Relaxed structures from a DFT study of interstitial H in amorphous In-Ga-Zn oxide (In:Ga:Zn = 1:2:1)

They can include metastable forms and reference structures, such as a clean host or a free molecule. Learned potentials proposed many of the starting structures, and made any amorphous part.

A periodic cell (Ga36HIn18O99Zn18, charge -1), relaxed in HSE06:
172
Lattice="12.8828 0 0 0 12.8828 0 0 0 12.8828" pbc="T T T"
O 11.32 0.073 0.097
O 3.628 5.588 0.379
O 3.321 2.629 0.611
Ga 1.143 9.234 0.599
O 12.748 5.237 0.926
O 9.351 6.809 0.884
Ga 4.582 7.168 0.878
Zn 4.801 1.323 0.961
In 1.691 6.315 1.045
O 6.376 6.646 1.187
In 10.939 8.102 1.211
O 10.299 10.098 1.17
In 8.251 10.483 1.185
O 8.831 1.964 1.439
Ga 9.364 3.795 1.41
Ga 2.303 12.003 1.385
Zn 12.249 1.036 1.524
Ga 6.208 4.773 1.504
O 6.835 11.958 1.539
O 2.351 10.196 1.559
Ga 5.205 11.143 1.583
O 0.207 8.111 1.727
O 4.005 12.531 1.825
O 3.178 7.505 2.002
O 1.041 0.14 2.212
O 7.868 4.554 2.191
Zn 8.085 6.969 2.342
Zn 3.251 3.811 2.397
O 5.903 1.717 2.525
O 5.202 9.562 2.464
Ga 12.521 4.441 2.615
Ga 7.679 1.384 2.784
O 12.815 2.597 2.811
O 10.599 3.963 2.778
O 1.715 4.97 2.751
O 7.997 9.069 2.82
O 4.948 4.751 2.868
Zn 3.321 9.143 2.942
O 11.09 0.414 3.252
O 11.047 8.016 3.341
Ga 1.369 1.606 3.412
Ga 12.79 8.611 3.511
O 3.006 2.322 3.598
Ga 6.387 9.077 3.868
O 0.486 10.282 3.95
Zn 12.575 12.005 3.85
O 8.074 12.828 3.935
Zn 4.631 1.287 3.977
In 10.657 2.296 4.045
O 8.753 6.495 4.036
O 10.643 10.78 4.063
O 8.429 2.52 4.188
Zn 8.215 4.483 4.214
O 12.348 5.416 4.192
Ga 5.12 5.746 4.411
O 5.41 7.578 4.437
In 9.534 9.109 4.408
Ga 9.787 12.291 4.425
Zn 10.667 6.187 4.629
In 1.492 5.775 4.683
O 1.104 7.803 4.659
O 0.691 0.688 4.838
O 3.349 9.582 4.826
O 3.57 12.662 4.789
O 5.956 10.627 4.89
O 6.605 5.107 5.34
O 3.512 5.944 5.383
O 7.656 8.803 5.446
Ga 4.254 11.087 5.408
O 9.975 0.729 5.748
O 5.607 1.725 5.72
In 7.764 1.055 5.802
O 1.427 3.988 5.82
In 1.371 9.607 5.797
Ga 2.089 0.211 5.919
O 11.253 2.93 5.921
O 9.356 4.979 5.958
O 10.196 7.779 5.966
In 8.115 6.756 6.056
In 4.033 7.886 6.119
Ga 7.223 10.637 6.24
O 8.99 11.135 6.165
Zn 6.314 3.499 6.495
O 1.362 11.569 6.54
Ga 12.807 3.513 6.723
In 3.044 3.458 6.947
H 0.606 6.785 6.929
O 6.673 12.471 6.877
O 3.056 1.359 7.03
O 12.512 9.501 7.009
Ga 4.841 0.56 7.067
Ga 11.288 1.178 7.056
O 7.934 2.636 7.2
Ga 9.55 3.662 7.194
O 4.209 11.572 7.197
O 2.825 9.081 7.33
O 0.187 1.767 7.446
Ga 10.962 8.599 7.383
O 4.836 4.058 7.523
O 5.339 7.243 7.58
O 11.316 12.316 7.739
Ga 9.681 11.453 7.846
O 12.102 4.677 7.924
O 6.788 9.987 7.904
O 8.02 7.1 8.148
In 0.083 11.18 8.138
O 10.342 2.239 8.243
Ga 12.747 6.359 8.254
Ga 6.604 8.276 8.426
O 10.101 9.782 8.537
Zn 5.158 5.548 8.637
Ga 3.265 10.384 8.63
O 1.987 3.765 8.715
O 11.321 7.419 8.763
O 5.329 0.85 8.866
O 9.324 4.432 8.923
In 6.277 11.779 8.945
O 8.617 12.465 9.013
O 1.818 11.394 9.22
In 1.133 1.819 9.298
In 8.741 1.73 9.449
Zn 11.159 3.989 9.535
Ga 8.314 5.822 9.476
O 1.09 6.513 9.655
O 4.495 11.052 9.841
O 6.644 5.165 9.882
Ga 2.248 5.079 9.962
O 3.843 6.022 10.024
O 2.967 8.864 10.02
O 5.983 8.36 10.137
O 0.148 9.494 10.136
O 12.831 0.113 10.264
O 12.457 2.747 10.35
Ga 4.543 1.558 10.357
In 11.043 8.807 10.359
O 2.702 1.328 10.521
Ga 1.353 8.145 10.486
Ga 4.269 7.714 10.571
O 7.251 2.22 10.693
O 4.56 3.373 10.694
Zn 8.912 11.472 10.75
O 6.999 11.084 10.758
O 11.651 5.3 10.881
Ga 6.387 3.75 11.013
O 10.032 1.452 11.082
O 8.82 6.534 11.071
O 10.59 10.67 11.131
In 0.896 11.379 11.077
Ga 11.826 1.212 11.355
Zn 3.943 11.883 11.483
O 1.955 4.319 11.608
Ga 6.078 9.603 11.614
O 5.113 0.659 11.937
Ga 10.342 5.953 12.022
In 12.735 4.034 12.093
O 11.206 7.688 12.084
Ga 3.782 4.022 12.302
O 1.577 7.872 12.321
O 4.771 8.165 12.268
Zn 6.684 12.399 12.338
Zn 2.015 1.554 12.365
O 2.255 12.344 12.421
Zn 7.818 7.293 12.545
O 7.532 9.146 12.648
O 5.095 10.831 12.638
O 8.637 12.106 12.598
Zn 9.382 0.965 12.813
O 0.136 2.014 12.755
O 5.83 3.997 12.795
O 10.145 4.236 12.752
O 0.054 10.564 12.815
Ga 11.128 11.142 12.816

A periodic cell (Ga36HIn18O99Zn18, charge -1), relaxed in r2SCAN:
172
Lattice="12.8828 0 0 0 12.8828 0 0 0 12.8828" pbc="T T T"
O 11.24 0.176 0.074
O 5.943 3.451 0.123
O 3.6 5.582 0.206
O 3.237 2.725 0.472
Ga 1.11 9.283 0.627
O 6.33 6.392 0.719
O 12.795 5.218 0.803
Ga 4.621 7.117 0.75
Zn 4.868 1.578 0.865
O 9.283 6.904 0.943
In 1.712 6.399 1.04
In 8.212 10.577 1.11
O 10.287 10.245 1.179
In 10.862 8.239 1.301
O 8.694 1.92 1.35
Ga 9.236 3.733 1.38
Ga 2.326 12.022 1.4
Ga 6.217 4.642 1.458
O 2.415 10.208 1.485
Zn 12.207 1.083 1.563
Ga 5.293 11.365 1.606
O 6.95 12.209 1.642
O 0.224 8.104 1.753
O 4.004 12.661 1.813
O 3.297 7.505 1.956
O 1.022 0.129 2.195
O 7.864 4.635 2.234
Zn 3.266 3.79 2.304
O 5.342 9.727 2.378
Ga 7.551 0.978 2.522
O 5.889 1.746 2.528
O 10.679 3.902 2.504
Ga 12.589 4.434 2.518
Zn 7.989 6.768 2.47
O 1.767 4.988 2.659
O 0.004 2.619 2.827
O 4.94 4.712 2.772
Zn 3.485 9.191 2.841
O 8.204 9.358 2.857
O 11.118 0.556 3.231
Ga 1.4 1.585 3.409
O 6.208 7.275 3.397
O 11.063 8.144 3.399
O 3.039 2.308 3.534
Ga 12.854 8.596 3.549
Ga 6.545 9.088 3.729
O 0.624 10.241 3.925
Zn 12.65 11.953 3.907
Zn 4.673 1.349 3.981
O 8.13 12.847 3.969
In 10.7 2.449 4.07
O 12.425 5.425 4.08
O 8.971 6.348 4.065
O 8.561 2.586 4.236
Ga 5.309 5.87 4.191
O 10.869 10.944 4.165
Zn 8.299 4.46 4.338
Ga 9.894 12.435 4.352
Zn 10.835 6.318 4.529
In 9.62 9.307 4.533
In 1.662 5.769 4.617
O 3.397 9.651 4.677
O 0.799 0.602 4.828
O 1.021 7.706 4.769
O 6.025 10.555 4.854
O 3.753 6.19 5.14
O 3.851 12.718 5.098
O 6.649 5.188 5.338
O 7.678 8.7 5.404
Ga 4.347 10.947 5.496
O 5.583 1.925 5.718
O 1.547 3.972 5.716
In 1.574 9.517 5.745
O 9.984 0.735 5.799
In 7.797 1.214 5.755
O 11.46 2.967 5.933
Ga 2.138 0.172 5.995
O 10.284 7.794 5.994
In 8.264 6.735 6.069
O 9.049 10.984 6.091
O 9.375 4.934 6.18
Ga 7.261 10.572 6.211
Zn 6.381 3.651 6.564
O 1.458 11.483 6.551
Ga 0.14 3.55 6.831
O 6.672 12.479 6.757
Ga 4.886 0.552 6.894
In 3.16 3.416 6.875
Ga 11.335 1.218 7.031
In 4.127 7.284 6.956
O 3.084 1.341 7.106
O 12.731 9.242 7.075
O 2.919 9.025 7.31
O 4.321 11.407 7.332
O 0.249 1.732 7.429
O 7.755 2.56 7.396
Ga 11.117 8.48 7.447
Ga 10.16 3.947 7.457
O 4.832 4.346 7.512
O 2.387 6.226 7.649
O 11.425 12.298 7.631
Ga 9.787 11.436 7.726
O 11.957 4.731 7.824
H 1.779 6.972 7.759
O 6.853 9.88 7.868
O 7.69 6.895 8.131
In 0.094 11.036 8.089
O 10.35 2.241 8.235
Ga 6.301 8.165 8.236
O 1.829 3.717 8.498
O 10.303 9.818 8.486
Ga 3.224 10.284 8.662
O 5.309 0.804 8.795
In 6.082 11.642 8.786
O 11.022 7.35 8.931
O 8.709 12.409 8.885
In 8.556 1.631 9.119
O 9.501 4.583 9.162
O 1.804 11.352 9.229
In 1.061 1.835 9.316
Zn 5.205 4.834 9.28
Ga 11.933 5.819 9.299
Ga 2.186 5.285 9.459
Ga 8.282 5.886 9.571
O 0.758 6.476 9.756
O 2.814 8.692 9.931
O 3.851 5.985 10.048
O 5.896 8.31 10.044
O 4.429 10.858 9.988
O 0.017 9.498 10.16
O 12.815 0.152 10.307
Ga 4.476 1.508 10.252
O 6.848 4.92 10.271
O 12.395 2.836 10.375
In 10.858 8.849 10.437
O 2.663 1.399 10.508
Ga 1.18 8.123 10.52
Ga 4.207 7.711 10.585
O 6.964 11.1 10.579
Zn 8.861 11.468 10.622
O 4.726 3.344 10.657
Zn 10.304 3.585 10.659
O 7.38 1.867 10.805
O 10.064 1.696 11.038
O 11.463 5.248 11.002
O 8.856 6.861 11.022
O 10.536 10.752 11.139
In 0.861 11.368 11.064
O 1.991 4.368 11.181
Ga 6.602 3.405 11.307
Ga 11.854 1.259 11.409
Ga 6.029 9.671 11.512
Zn 3.928 11.856 11.552
O 5.02 0.715 11.872
In 0.11 4.059 11.984
Zn 6.668 12.571 12.016
Ga 3.603 4.064 12.057
Ga 10.171 6.118 12.188
O 11.231 7.726 12.181
O 4.683 8.321 12.246
O 1.534 7.918 12.334
Zn 2.019 1.471 12.384
O 2.245 12.338 12.414
O 9.592 4.328 12.549
O 8.522 12.175 12.457
Zn 9.246 1.044 12.644
Zn 7.693 7.342 12.55
O 7.505 9.225 12.57
O 5.3 11.021 12.657
O 0.174 2.044 12.784
O 0.024 10.62 12.842
Ga 11.123 11.237 12.806

A periodic cell (Ga36HIn18O99Zn18, charge -1), relaxed in HSE06:
172
Lattice="12.8828 0 0 0 12.8828 0 0 0 12.8828" pbc="T T T"
O 11.233 0.173 0.086
O 5.944 3.46 0.113
O 3.59 5.566 0.216
O 3.23 2.714 0.464
Ga 1.094 9.282 0.617
O 6.316 6.386 0.722
Ga 4.612 7.102 0.732
O 12.827 5.21 0.815
Zn 4.847 1.561 0.85
In 1.719 6.399 1.045
O 9.28 6.915 0.958
In 8.215 10.571 1.102
O 10.282 10.249 1.171
In 10.846 8.251 1.302
O 8.697 1.911 1.361
Ga 9.24 3.723 1.393
Ga 2.321 12.012 1.371
Ga 6.221 4.641 1.454
O 2.393 10.204 1.481
Zn 12.215 1.089 1.568
Ga 5.301 11.356 1.587
O 0.201 8.116 1.745
O 6.961 12.178 1.658
O 4.002 12.639 1.768
O 3.298 7.507 1.939
O 1.036 0.135 2.173
O 7.866 4.627 2.232
Zn 3.276 3.801 2.308
O 5.347 9.737 2.388
Ga 7.542 0.95 2.501
O 5.89 1.722 2.501
O 10.696 3.881 2.499
Ga 12.601 4.432 2.523
Zn 8.006 6.738 2.496
O 1.782 5.005 2.671
O 0.033 2.624 2.815
O 4.956 4.714 2.779
Zn 3.492 9.195 2.823
O 8.215 9.387 2.867
O 11.131 0.579 3.256
Ga 1.417 1.578 3.386
O 6.232 7.277 3.41
O 11.058 8.166 3.395
O 3.049 2.306 3.522
Ga 12.85 8.603 3.538
Ga 6.563 9.09 3.724
O 0.61 10.238 3.934
Zn 12.654 11.956 3.925
Zn 4.692 1.373 3.981
O 8.14 12.873 3.969
In 10.693 2.462 4.069
O 12.433 5.428 4.074
O 8.992 6.328 4.09
Ga 5.318 5.877 4.195
O 10.857 10.964 4.172
O 8.588 2.602 4.276
Zn 8.297 4.464 4.376
Ga 9.897 12.459 4.352
Zn 10.861 6.359 4.521
In 9.625 9.326 4.54
In 1.671 5.782 4.611
O 3.39 9.666 4.661
O 0.838 0.599 4.811
O 1.014 7.706 4.754
O 6.036 10.522 4.874
O 3.758 6.22 5.133
O 3.892 12.707 5.086
O 6.643 5.193 5.349
O 7.708 8.692 5.406
Ga 4.36 10.933 5.492
O 5.631 1.901 5.695
In 1.583 9.507 5.727
O 9.97 0.718 5.826
In 7.807 1.214 5.762
O 1.537 4.022 5.753
O 11.448 2.964 5.922
Ga 2.187 0.16 5.954
O 10.305 7.812 5.998
In 8.286 6.746 6.081
O 9.054 10.972 6.108
O 9.339 4.937 6.235
Ga 7.272 10.564 6.223
O 1.491 11.482 6.513
Zn 6.372 3.639 6.563
Ga 0.105 3.568 6.811
O 6.674 12.466 6.769
Ga 4.909 0.556 6.875
In 3.12 3.42 6.913
Ga 11.321 1.242 7.036
O 3.109 1.353 7.049
In 4.127 7.288 6.953
O 12.742 9.262 7.066
O 2.911 9.013 7.295
O 4.309 11.39 7.32
O 0.23 1.773 7.443
O 7.732 2.531 7.412
Ga 10.143 3.968 7.498
O 4.816 4.3 7.513
Ga 11.134 8.497 7.452
O 11.444 12.318 7.621
O 2.419 6.224 7.68
Ga 9.809 11.45 7.723
O 11.944 4.738 7.836
H 1.805 6.961 7.782
O 6.837 9.87 7.865
In 0.114 11.07 8.019
O 7.696 6.898 8.138
O 10.333 2.255 8.237
Ga 6.305 8.157 8.237
O 1.836 3.72 8.538
O 10.333 9.837 8.487
Ga 3.202 10.27 8.647
O 5.276 0.781 8.786
In 6.03 11.617 8.769
O 11.046 7.372 8.939
O 8.756 12.423 8.891
In 8.55 1.621 9.117
O 9.503 4.596 9.194
O 1.773 11.328 9.209
In 1.017 1.87 9.332
Zn 5.18 4.819 9.275
Ga 11.93 5.828 9.312
Ga 2.187 5.287 9.486
Ga 8.259 5.877 9.582
O 0.76 6.475 9.759
O 2.816 8.67 9.918
O 5.896 8.314 10.041
O 4.398 10.851 9.971
O 3.852 5.974 10.077
Ga 4.442 1.499 10.233
O 6.835 4.884 10.243
O 0.037 9.485 10.197
O 12.809 0.173 10.324
O 12.374 2.854 10.397
In 10.899 8.868 10.436
O 2.633 1.403 10.484
Ga 1.193 8.111 10.531
O 6.949 11.094 10.545
Ga 4.213 7.709 10.574
Zn 8.854 11.465 10.613
O 4.705 3.327 10.659
Zn 10.293 3.599 10.695
O 7.375 1.862 10.79
O 11.47 5.268 11.018
O 8.82 6.823 11.045
In 0.837 11.373 11.039
O 10.059 1.706 11.058
O 1.977 4.371 11.202
O 10.525 10.743 11.151
Ga 6.576 3.386 11.293
Ga 11.841 1.268 11.425
Ga 6.041 9.662 11.505
Zn 3.925 11.839 11.549
O 5.002 0.704 11.844
In 0.102 4.067 11.996
Zn 6.655 12.565 11.957
Ga 3.591 4.054 12.061
Ga 10.159 6.127 12.191
O 11.193 7.742 12.185
O 4.691 8.306 12.235
O 1.532 7.911 12.345
Zn 2.006 1.463 12.367
O 8.496 12.171 12.445
O 2.23 12.319 12.387
O 9.622 4.335 12.578
Zn 7.687 7.343 12.573
O 7.505 9.228 12.571
O 5.31 11.012 12.64
Zn 9.247 1.024 12.656
O 0.165 2.049 12.778
O 0.023 10.626 12.827
Ga 11.127 11.237 12.805

A periodic cell (Ga36In18O99Zn18), relaxed in r2SCAN:
171
Lattice="12.8828 0 0 0 12.8828 0 0 0 12.8828" pbc="T T T"
O 11.272 0.152 0.028
O 0.033 10.606 0.011
O 6.118 3.546 0.06
O 3.63 5.692 0.171
O 3.343 2.858 0.356
Zn 5.097 1.878 0.657
O 12.737 5.248 0.687
O 6.344 6.523 0.74
Ga 1.139 9.272 0.674
Ga 4.617 7.233 0.813
O 9.287 6.95 0.888
In 1.714 6.394 0.957
In 8.212 10.538 1.106
O 10.284 10.199 1.159
O 8.676 1.917 1.294
Ga 9.2 3.73 1.305
In 10.915 8.206 1.324
Ga 6.24 4.757 1.401
Zn 12.204 1.098 1.515
O 2.406 10.198 1.579
Ga 2.358 12.021 1.563
O 6.985 12.14 1.723
O 0.285 8.058 1.802
Ga 5.304 11.358 1.763
O 3.248 7.531 1.996
O 0.956 0.092 2.237
Zn 3.304 3.739 2.22
O 7.879 4.68 2.185
O 3.969 12.497 2.299
O 5.885 1.699 2.399
O 10.647 3.855 2.428
Ga 12.491 4.407 2.355
Zn 7.976 6.868 2.42
Ga 7.566 0.971 2.492
O 1.74 4.894 2.475
O 5.283 9.665 2.45
O 4.951 4.707 2.702
O 12.85 2.625 2.816
O 8.175 9.274 2.851
Zn 3.435 9.185 2.987
O 11.109 0.54 3.166
Ga 1.36 1.595 3.422
O 3.027 2.252 3.435
O 6.162 7.262 3.444
O 11.12 8.134 3.431
Ga 0.046 8.491 3.62
Zn 4.594 1.144 3.795
Ga 6.519 9.063 3.78
Zn 12.618 11.973 3.753
O 12.362 5.506 3.859
O 0.615 10.212 3.91
O 8.939 6.383 4.009
O 8.147 12.836 3.951
In 10.722 2.429 4.058
O 10.868 10.921 4.086
O 8.585 2.592 4.174
Zn 8.302 4.468 4.237
Ga 5.282 5.824 4.156
Ga 9.913 12.415 4.328
In 1.523 5.628 4.39
Zn 10.785 6.29 4.547
In 9.624 9.3 4.515
O 0.797 0.574 4.819
O 1.119 7.643 4.932
O 3.321 9.46 4.945
O 5.941 10.523 4.899
O 3.631 6.035 4.996
O 6.633 5.197 5.319
O 7.656 8.727 5.435
O 3.835 12.649 5.442
O 5.702 1.892 5.465
O 10.053 0.753 5.73
In 7.818 1.179 5.684
O 1.477 3.988 5.655
Ga 4.305 10.86 5.699
In 1.286 9.885 5.836
O 11.5 2.976 5.931
In 8.225 6.734 5.996
O 10.248 7.8 5.989
O 9.052 11.048 6.046
O 9.411 4.968 6.099
Ga 2.004 0.435 6.187
Ga 7.25 10.681 6.177
Zn 6.466 3.593 6.439
In 3.002 7.492 6.367
Ga 4.875 0.837 6.776
O 1.439 11.715 6.82
O 6.567 12.478 6.756
Ga 0.18 3.538 6.896
In 3.156 3.863 6.872
Ga 11.357 1.175 7.019
O 3.117 1.679 6.996
O 12.426 9.601 7.039
O 7.843 2.517 7.29
O 0.316 1.629 7.378
Ga 10.184 3.931 7.366
Ga 11.001 8.557 7.457
O 2.314 9.032 7.469
O 4.433 10.753 7.545
O 5.025 3.894 7.635
O 2.924 5.901 7.679
O 11.355 12.297 7.735
O 11.929 4.765 7.772
Ga 9.733 11.408 7.752
O 7.11 10.045 7.927
O 7.756 6.917 8.128
O 10.417 2.248 8.207
O 1.627 3.768 8.433
In 0.086 11.168 8.361
O 10.001 9.732 8.545
O 5.135 0.748 8.707
Ga 7.069 8.477 8.685
Ga 3.214 10.117 8.832
In 5.98 11.675 8.792
O 11.056 7.391 8.907
O 8.68 12.435 8.881
In 8.609 1.646 9.058
O 9.44 4.494 9.091
Zn 5.209 4.877 9.18
Ga 11.992 5.866 9.222
In 1.107 1.86 9.293
Ga 2.216 5.363 9.363
O 1.911 11.305 9.424
Ga 8.337 5.837 9.573
O 0.802 6.545 9.651
O 2.916 8.542 9.907
O 5.975 8.315 10.081
Ga 4.482 1.572 10.201
O 3.924 5.879 10.23
O 0.025 9.545 10.151
O 4.45 10.755 10.228
O 12.847 0.085 10.272
O 12.397 2.786 10.33
O 6.826 5.046 10.257
O 2.673 1.4 10.515
Ga 1.205 8.162 10.47
In 10.866 8.843 10.452
O 4.757 3.373 10.629
Zn 10.336 3.57 10.586
Ga 4.302 7.616 10.639
O 6.926 11.162 10.58
Zn 8.836 11.498 10.616
O 7.359 1.931 10.665
O 11.464 5.255 10.898
O 10.078 1.684 11.013
O 8.902 6.923 10.957
O 1.964 4.415 11.087
O 10.514 10.747 11.132
Ga 6.64 3.476 11.198
In 0.959 11.432 11.228
Ga 11.871 1.225 11.359
Ga 5.875 9.813 11.548
Zn 3.926 11.961 11.63
O 5.064 0.781 11.832
In 0.101 4.059 11.897
Ga 3.612 4.254 11.908
Zn 6.667 12.575 12.07
Ga 10.209 6.131 12.154
O 11.285 7.716 12.185
O 1.525 7.966 12.304
O 4.658 8.388 12.254
Zn 2.087 1.57 12.419
O 9.605 4.353 12.486
Zn 7.716 7.426 12.493
O 7.412 9.288 12.535
O 8.517 12.176 12.474
Zn 9.29 1.026 12.625
O 2.303 12.444 12.592
O 0.195 2.051 12.749
O 5.265 11.139 12.799
Ga 11.118 11.21 12.797
